Relaxed surfaces of Mg2Cu2ZnGe (C2/m)

Miller indices refer to the conventional cell with roughly a = 8.7 Å, b = 5.1 Å, c = 5.2 Å, beta = 126.5°. A slab's termination, or an adsorbate's site, needn't be the most stable one. Unless it was free, the lattice is the bulk crystal's, which may come from another functional.

A (20-1) slab with H added as an adsorbate (8 Cu, 4 Ge, 1 H, 8 Mg and 4 Zn atoms), relaxed in RPBE with the first 15 atoms held:
25
Lattice="5.1526 0 0 -0.0614 8.9597 0 0 0 22.8385" pbc="T T F"
Ge 3.702 8.033 5.978
Mg 1.126 0.444 6.586
Mg 3.607 5.216 6.733
Zn 4.983 2.892 7.687
Cu 3.667 0.655 7.974
Cu 2.359 2.914 8.039
Zn 2.29 7.325 8.061
Cu 1.027 5.058 8.189
Cu 4.867 7.331 8.195
Mg 1.056 0.643 9.615
Mg 3.595 5.082 9.715
Ge 3.659 2.078 10.086
Ge 0.99 6.625 10.253
Mg 1.054 3.621 10.623
Mg 3.593 8.06 10.723
Cu 3.621 3.649 12.117
Cu 4.927 1.405 12.152
Zn 2.354 1.413 12.282
Cu 0.978 8.132 12.257
Cu 2.243 5.779 12.436
Zn 4.74 5.861 12.686
Mg 0.984 3.427 13.615
H 1.132 5.444 13.709
Mg 3.523 8.312 13.775
Ge 0.952 0.645 14.371

A (20-1) slab with H added as an adsorbate (8 Cu, 4 Ge, 1 H, 8 Mg and 4 Zn atoms), relaxed in RPBE with the first 15 atoms held:
25
Lattice="5.1526 0 0 -0.0614 8.9597 0 0 0 22.8385" pbc="T T F"
Ge 3.702 8.033 5.978
Mg 1.126 0.444 6.586
Mg 3.607 5.216 6.733
Zn 4.983 2.892 7.687
Cu 3.667 0.655 7.974
Cu 2.359 2.914 8.039
Zn 2.29 7.325 8.061
Cu 1.027 5.058 8.189
Cu 4.867 7.331 8.195
Mg 1.056 0.643 9.615
Mg 3.595 5.082 9.715
Ge 3.659 2.078 10.086
Ge 0.99 6.625 10.253
Mg 1.054 3.621 10.623
Mg 3.593 8.06 10.723
Cu 4.958 1.37 12.153
Cu 3.679 3.653 12.223
Zn 2.383 1.361 12.274
Cu 2.343 5.821 12.369
Cu 1.024 8.056 12.359
Zn 4.871 5.841 12.631
H 2.635 4.424 13.345
Mg 0.906 3.405 13.678
Mg 3.576 8.255 13.765
Ge 1.007 0.63 14.382

A (20-1) slab with H added as an adsorbate (8 Cu, 4 Ge, 1 H, 8 Mg and 4 Zn atoms), relaxed in RPBE with the first 15 atoms held:
25
Lattice="5.1526 0 0 -0.0614 8.9597 0 0 0 22.8385" pbc="T T F"
Ge 3.702 8.033 5.978
Mg 1.126 0.444 6.586
Mg 3.607 5.216 6.733
Zn 4.983 2.892 7.687
Cu 3.667 0.655 7.974
Cu 2.359 2.914 8.039
Zn 2.29 7.325 8.061
Cu 1.027 5.058 8.189
Cu 4.867 7.331 8.195
Mg 1.056 0.643 9.615
Mg 3.595 5.082 9.715
Ge 3.659 2.078 10.086
Ge 0.99 6.625 10.253
Mg 1.054 3.621 10.623
Mg 3.593 8.06 10.723
Cu 4.993 1.347 12.095
Cu 3.634 3.654 12.215
Zn 2.399 1.349 12.323
Cu 2.354 5.859 12.261
Cu 0.993 8.037 12.39
Zn 4.861 5.788 12.654
H 2.935 2.856 13.462
Mg 0.987 3.45 13.633
Mg 3.495 8.146 13.767
Ge 0.842 0.611 14.369

A (20-1) slab with CH3 added as an adsorbate (1 C, 8 Cu, 4 Ge, 3 H, 8 Mg and 4 Zn atoms), relaxed in RPBE with the first 15 atoms held:
28
Lattice="5.1526 0 0 -0.0614 8.9597 0 0 0 22.8385" pbc="T T F"
Ge 3.702 8.033 5.978
Mg 1.126 0.444 6.586
Mg 3.607 5.216 6.733
Zn 4.983 2.892 7.687
Cu 3.667 0.655 7.974
Cu 2.359 2.914 8.039
Zn 2.29 7.325 8.061
Cu 1.027 5.058 8.189
Cu 4.867 7.331 8.195
Mg 1.056 0.643 9.615
Mg 3.595 5.082 9.715
Ge 3.659 2.078 10.086
Ge 0.99 6.625 10.253
Mg 1.054 3.621 10.623
Mg 3.593 8.06 10.723
Cu 3.641 3.65 12.118
Cu 4.931 1.391 12.213
Cu 2.334 5.819 12.251
Cu 0.989 8.044 12.31
Zn 2.347 1.454 12.374
Zn 4.845 5.806 12.618
Mg 3.492 8.196 13.753
Mg 1.08 3.558 13.977
Ge 0.931 0.543 14.334
C 1.03 4.291 15.993
H 0.918 5.385 16.032
H 0.194 3.835 16.546
H 1.97 4.021 16.499

A (20-1) slab with CH3 added as an adsorbate (1 C, 8 Cu, 4 Ge, 3 H, 8 Mg and 4 Zn atoms), relaxed in RPBE with the first 15 atoms held:
28
Lattice="5.1526 0 0 -0.0614 8.9597 0 0 0 22.8385" pbc="T T F"
Ge 3.702 8.033 5.978
Mg 1.126 0.444 6.586
Mg 3.607 5.216 6.733
Zn 4.983 2.892 7.687
Cu 3.667 0.655 7.974
Cu 2.359 2.914 8.039
Zn 2.29 7.325 8.061
Cu 1.027 5.058 8.189
Cu 4.867 7.331 8.195
Mg 1.056 0.643 9.615
Mg 3.595 5.082 9.715
Ge 3.659 2.078 10.086
Ge 0.99 6.625 10.253
Mg 1.054 3.621 10.623
Mg 3.593 8.06 10.723
Cu 3.559 3.653 12.094
Cu 4.896 1.366 12.171
Cu 2.39 5.872 12.231
Zn 2.323 1.407 12.322
Cu 0.93 8.019 12.34
Zn 4.827 5.738 13.01
Mg 0.955 3.431 13.702
Mg 3.443 8.243 13.743
Ge 0.888 0.584 14.349
C 0.227 4.973 15.175
H 0.279 6.047 15.402
H 4.491 4.549 15.666
H 1.124 4.566 15.698

A (20-1) slab (8 Cu, 4 Ge, 8 Mg and 4 Zn atoms), relaxed in RPBE with the first 15 atoms held:
24
Lattice="5.1526 0 0 -0.0614 8.9597 0 0 0 22.8385" pbc="T T F"
Ge 3.702 8.033 5.978
Mg 1.126 0.444 6.586
Mg 3.607 5.216 6.733
Zn 4.983 2.892 7.687
Cu 3.667 0.655 7.974
Cu 2.359 2.914 8.039
Zn 2.29 7.325 8.061
Cu 1.027 5.058 8.189
Cu 4.867 7.331 8.195
Mg 1.056 0.643 9.615
Mg 3.595 5.082 9.715
Ge 3.659 2.078 10.086
Ge 0.99 6.625 10.253
Mg 1.054 3.621 10.623
Mg 3.593 8.06 10.723
Cu 4.922 1.366 12.163
Cu 3.616 3.642 12.171
Zn 2.358 1.375 12.301
Cu 2.287 5.787 12.325
Cu 0.974 8.046 12.368
Zn 4.814 5.802 12.702
Mg 1.038 3.482 13.621
Mg 3.51 8.226 13.762
Ge 0.928 0.666 14.372
